Relaxed crystal structures

CuZn2InSe4 (I-42m), relaxed in r2SCAN+rVV10:
{"group": "I-42m", "cell": {"a": 5.707, "c": 11.445}, "sites": [["Cu", "2a", 0, 0, 0], ["Zn", "4d", 0, 0.5, 0.25], ["In", "2b", 0, 0, 0.5], ["Se", "8i", 0.2352, 0.2352, 0.1285]]}

LiZn2AlSe4 (I-42m), relaxed in r2SCAN+rVV10:
{"group": "I-42m", "cell": {"a": 5.709, "c": 11.055}, "sites": [["Li", "2a", 0, 0, 0], ["Zn", "4d", 0, 0.5, 0.25], ["Al", "2b", 0, 0, 0.5], ["Se", "8i", 0.2424, 0.2424, 0.376]]}

CuZn2GaSe4 (I-42m), relaxed in r2SCAN+rVV10:
{"group": "I-42m", "cell": {"a": 5.613, "c": 11.154}, "sites": [["Cu", "2a", 0, 0, 0], ["Zn", "4d", 0, 0.5, 0.25], ["Ga", "2b", 0, 0, 0.5], ["Se", "8i", 0.2489, 0.2489, 0.1226]]}

LiZn2AlSe4 (I-42m), relaxed in r2SCAN:
{"group": "I-42m", "cell": {"a": 5.733, "c": 11.11}, "sites": [["Li", "2a", 0, 0, 0], ["Zn", "4d", 0, 0.5, 0.25], ["Al", "2b", 0, 0, 0.5], ["Se", "8i", 0.2413, 0.2413, 0.3758]]}

CuZn2InSe4 (I-42m), relaxed in r2SCAN:
{"group": "I-42m", "cell": {"a": 5.734, "c": 11.497}, "sites": [["Cu", "2a", 0, 0, 0], ["Zn", "4d", 0, 0.5, 0.25], ["In", "2b", 0, 0, 0.5], ["Se", "8i", 0.2357, 0.2357, 0.1284]]}

MgCdZn2Se4 (I-42m), relaxed in r2SCAN+rVV10:
{"group": "I-42m", "cell": {"a": 5.795, "c": 11.774}, "sites": [["Mg", "2a", 0, 0, 0], ["Cd", "2b", 0, 0, 0.5], ["Zn", "4d", 0, 0.5, 0.25], ["Se", "8i", 0.2438, 0.2438, 0.1343]]}

Zn8TeSe7 (F-43m), relaxed in r2SCAN+rVV10:
{"group": "F-43m", "cell": {"a": 11.397}, "sites": [["Zn", "16e", 0.13, 0.13, 0.13], ["Zn", "16e", 0.6246, 0.6246, 0.6246], ["Te", "4a", 0, 0, 0], ["Se", "4b", 0.5, 0.5, 0.5], ["Se", "24g", 0.5006, 0.25, 0.25]]}

Zn5TeSe4 (I-4m2), relaxed in r2SCAN+rVV10:
{"group": "I-4m2", "cell": {"a": 4.059, "c": 28.537}, "sites": [["Zn", "2a", 0, 0, 0], ["Zn", "4e", 0, 0, 0.1936], ["Zn", "4e", 0, 0, 0.4034], ["Te", "2c", 0, 0.5, 0.25], ["Se", "4f", 0, 0.5, 0.0483], ["Se", "4f", 0, 0.5, 0.645]]}

CdZn4Se4S (Imm2), relaxed in r2SCAN+rVV10:
{"group": "Imm2", "cell": {"a": 4.01, "b": 20.021, "c": 5.697}, "sites": [["Cd", "2a", 0, 0, 0], ["Zn", "4d", 0, 0.2032, 0.021], ["Zn", "4d", 0, 0.4007, 0.0195], ["Se", "4d", 0, 0.105, 0.2755], ["Se", "4d", 0, 0.3017, 0.274], ["S", "2b", 0, 0.5, 0.2307]]}

Zn5Se4S (R3m), relaxed in r2SCAN+rVV10:
{"group": "R3m", "cell": {"a": 3.95, "c": 48.393}, "sites": [["Zn", "3a", 0, 0, 0], ["Zn", "3a", 0, 0, 0.1978], ["Zn", "3a", 0, 0, 0.3956], ["Zn", "3a", 0, 0, 0.5988], ["Zn", "3a", 0, 0, 0.7967], ["Se", "3a", 0, 0, 0.1474], ["Se", "3a", 0, 0, 0.5484], ["Se", "3a", 0, 0, 0.7464], ["Se", "3a", 0, 0, 0.9494], ["S", "3a", 0, 0, 0.3475]]}

LiZn2GaSe4 (I-42m), relaxed in r2SCAN+rVV10:
{"group": "I-42m", "cell": {"a": 5.709, "c": 11.085}, "sites": [["Li", "2a", 0, 0, 0], ["Zn", "4d", 0, 0.5, 0.25], ["Ga", "2b", 0, 0, 0.5], ["Se", "8i", 0.2439, 0.2439, 0.3751]]}
